Relaxed surfaces of AlGeNaO4 (I-4)

Miller indices refer to the conventional cell with roughly a = 5.0 Å, c = 7.8 Å. A slab's termination, or an adsorbate's site, needn't be the most stable one. Unless it was free, the lattice is the bulk crystal's, which may come from another functional.

A (123) slab (7 Al, 7 Ge, 7 Na and 28 O atoms), relaxed in r2SCAN with the first 21 atoms held:
49
Lattice="5.2381 0 0 -2.4498 11.06 0 0 0 27.7671" pbc="T T F"
Al 0.338 1.235 11.932
O 3.428 5.311 11.892
O 3.91 0.955 12.423
Ge 0.508 10.555 12.356
O 0.756 2.852 12.489
O -1.163 10.981 12.619
Na 3.127 8.814 12.779
Al 3.127 5.334 13.625
O 0.978 9.41 13.585
Ge 0.508 3.593 14.049
O 1.46 5.054 14.116
O 3.544 6.95 14.182
O 4.075 4.02 14.312
Na 3.127 1.853 14.472
O 0.978 2.448 15.278
Al 0.677 9.432 15.319
Ge 3.296 7.692 15.742
O -0.99 9.152 15.809
O 1.094 11.048 15.875
O 1.625 8.118 16.005
Na 0.677 5.951 16.165
O 1.682 2.748 7.897
Al 2.74 3.912 8.816
O 4.083 2.822 9.008
O 3.356 5.567 8.97
Ge 0.545 2.703 9.246
Na 2.99 0.833 9.439
O 1.421 4.031 10.011
O 0.699 1.214 10.189
Ge 3.028 6.29 10.504
Al 0.325 8.165 10.629
O 1.378 6.872 10.706
O -1.325 7.823 10.676
O 0.768 9.805 10.754
Na 0.482 4.985 11.683
O 3.609 6.349 16.824
Al 0.914 2.515 17.052
O 4.459 2.262 17.375
Ge 3.564 0.734 17.488
O 1.528 4.167 17.503
O 1.892 1.27 17.734
Al 2.885 5.391 18.112
O 1.546 10.898 18.864
O 4.182 4.72 19.024
O 1.614 6.044 19.146
Na -1.468 10.736 19.067
Ge 0.666 4.562 19.251
Na 3.37 2.611 19.825
O 1.082 3.219 20.174

A (301) slab (7 Al, 7 Ge, 7 Na and 28 O atoms), relaxed in r2SCAN with the first 21 atoms held:
49
Lattice="5.0661 0 0 -2.533 11.7416 0 0 0 27.1373" pbc="T T F"
Al 0 7.463 11.297
O 3.276 2.55 11.483
Ge 2.533 9.329 11.709
Na 0 11.195 12.122
O 1.292 8.217 12.225
O 1.241 4.259 12.422
O -0.743 6.271 12.357
Al 2.533 3.185 12.946
O -1.79 10.014 13.132
Ge 0 5.051 13.358
Na 2.533 6.917 13.771
O 3.825 3.938 13.874
O 1.79 1.993 14.006
O 1.241 11.723 14.071
Al 2.533 10.649 14.595
O 0.743 5.736 14.781
Ge 2.533 0.773 15.007
Na 0 2.639 15.419
O -1.241 11.402 15.523
O -1.292 7.444 15.72
O 1.79 9.456 15.655
Na 1.98 7.91 6.954
O -0.886 7.941 7.446
O 1.011 5.798 7.496
Ge -0.373 6.584 8.294
Al 1.828 5.284 8.964
O 3.533 5.458 8.967
O 3.616 1.357 9.138
O 1.531 3.607 9.404
O 0.71 6.556 9.859
Ge 2.355 2.206 10.028
Al 4.691 0.458 10.133
O 1.214 0.946 10.432
Na -0.365 4.219 10.658
O -1.253 8.578 10.775
O 1.774 10.658 10.754
O 3.274 1.732 16.266
Al -0.139 6.23 16.26
Ge 2.472 8.171 16.701
O -0.929 4.739 16.955
O 1.134 7.087 17.095
Na -0.119 9.701 17.245
Al 3.033 3.16 17.345
O 1.344 3.404 17.33
O 3.119 8.713 18.176
Ge 0.169 4.114 18.458
O 4.002 2.914 18.759
Na 2.101 6.903 19.337
O 0.637 5.3 19.524

A (112) slab (4 Al, 4 Ge, 4 Na and 16 O atoms), relaxed in r2SCAN with the first 10 atoms held:
28
Lattice="5.2381 0 0 0 7.1645 0 0 0 25.2753" pbc="T T F"
Al 0 0 10.947
Ge 2.619 1.791 10.947
Na 0 3.582 10.947
O 2.371 2.143 12.638
O 4.937 6.777 12.637
O 4.455 3.97 13.151
O 1.84 5.021 13.204
Na 2.788 0 13.561
Al 2.788 3.582 13.561
Ge 0.169 5.373 13.561
O 4.98 6.956 7.342
Na 2.739 0.233 7.411
O 4.459 4.101 8.138
Ge 0.156 5.6 8.245
O 1.896 5.474 8.417
Al 3.147 4.584 9.203
O 4.578 5.749 10.001
O 2.361 3.359 10.168
O 1.632 0.435 10.515
O 4.296 1.444 10.639
O 2.514 3.259 15.236
O 5.097 5.869 15.235
O 2.007 0.497 15.591
Al 0.339 0.267 15.775
O 4.541 1.532 16.193
Ge 2.804 1.93 16.354
Na 0.498 3.588 16.859
O 2.112 2.323 17.824

A (101) slab (16 Al, 16 Ge, 16 Na and 64 O atoms), relaxed in r2SCAN with the first 60 atoms held:
112
Lattice="5.2381 0 0 -0.6769 17.7374 0 0 0 31.711" pbc="T T F"
O -0.079 2.088 11.633
O 2.371 6.523 11.633
O -0.417 10.957 11.633
O 2.033 15.391 11.633
O 2.005 3.262 13.124
O 4.455 7.696 13.124
O 1.667 12.131 13.124
O 4.117 16.565 13.124
Al 0.338 2.707 13.226
Al 2.788 7.141 13.226
Al 0 11.576 13.226
Al 2.45 16.01 13.226
O 4.629 4.08 13.786
O 1.84 8.514 13.786
O 4.29 12.948 13.786
O 1.502 17.383 13.786
Ge 2.958 4.154 14.282
Ge 0.169 8.588 14.282
Ge 2.619 13.023 14.282
Ge -0.169 17.457 14.282
O 0.037 1.398 14.363
O 2.487 5.832 14.363
O -0.302 10.266 14.363
O 2.148 14.701 14.363
Na 3.127 1.166 15.338
Na 0.338 5.601 15.338
Na 2.788 10.035 15.338
Na 0 14.47 15.338
O 2.709 3.442 15.855
O -0.079 7.876 15.855
O 2.371 12.31 15.855
O -0.417 16.745 15.855
O 2.344 0.181 17.347
O 4.793 4.616 17.347
O 2.005 9.05 17.347
O 4.455 13.484 17.347
Al 3.127 4.06 17.449
Al 0.338 8.495 17.449
Al 2.788 12.929 17.449
Al 0 17.363 17.449
O 4.967 0.999 18.009
O 2.179 5.433 18.009
O 4.629 9.868 18.009
O 1.84 14.302 18.009
Ge 3.296 1.073 18.505
Ge 0.508 5.507 18.505
Ge 2.958 9.942 18.505
Ge 0.169 14.376 18.505
O 2.825 2.751 18.586
O 0.037 7.185 18.586
O 2.487 11.62 18.586
O -0.302 16.054 18.586
Na 0.677 2.52 19.561
Na 3.127 6.954 19.561
Na 0.338 11.389 19.561
Na 2.788 15.823 19.561
O 3.048 0.361 20.078
O 0.26 4.795 20.078
O 2.709 9.23 20.078
O -0.079 13.664 20.078
O 1.703 17.165 8.614
O 4.479 1.617 8.854
O 1.898 5.997 8.955
O 4.407 10.346 9.037
Al 2.938 0.915 9.329
O 1.646 14.612 9.257
Al -0.02 14.645 9.433
Al 0.313 5.647 9.459
Al 2.783 10.162 9.47
O 1.928 2.376 9.559
O 4.529 7.004 9.718
O 1.719 11.444 9.735
O 4.127 15.866 9.742
O 4.548 13.08 9.78
Ge 0.25 2.465 9.928
O 4.935 4.173 9.908
O 2.192 8.639 9.889
Ge 2.813 7.001 10.031
Ge 0.003 11.535 10.031
Ge 2.373 16.182 10.003
O 3.178 0.093 10.869
Na 2.562 13.33 11.007
Na 3.108 3.358 11.216
Na 0.23 8.605 11.21
Na -0.376 17.471 11.209
O 5.152 1.617 21.517
O 4.78 10.441 21.482
O 1.983 14.939 21.492
O 2.413 5.894 21.57
Al 3.525 0.959 21.652
Al 0.746 5.181 21.722
Al 3.125 9.965 21.655
Al 0.35 14.321 21.665
O 4.611 15.654 22.241
O 2.568 2.256 22.347
O -0.119 6.667 22.387
Ge 3.454 6.955 22.371
O 2.101 11.129 22.39
Ge 0.884 2.266 22.848
O 2.902 8.487 22.816
Ge 0.384 11.309 22.818
O 0.012 13.003 22.782
Ge 2.937 15.681 22.79
O 0.532 4.01 22.921
O 2.586 17.435 22.857
Na 0.796 8.629 23.897
Na 0.454 16.888 23.87
Na 3.231 12.858 24.042
O 0.616 1.412 24.317
O -0.081 10.56 24.273
O 2.553 15.011 24.302
Na 3.502 1.359 24.498
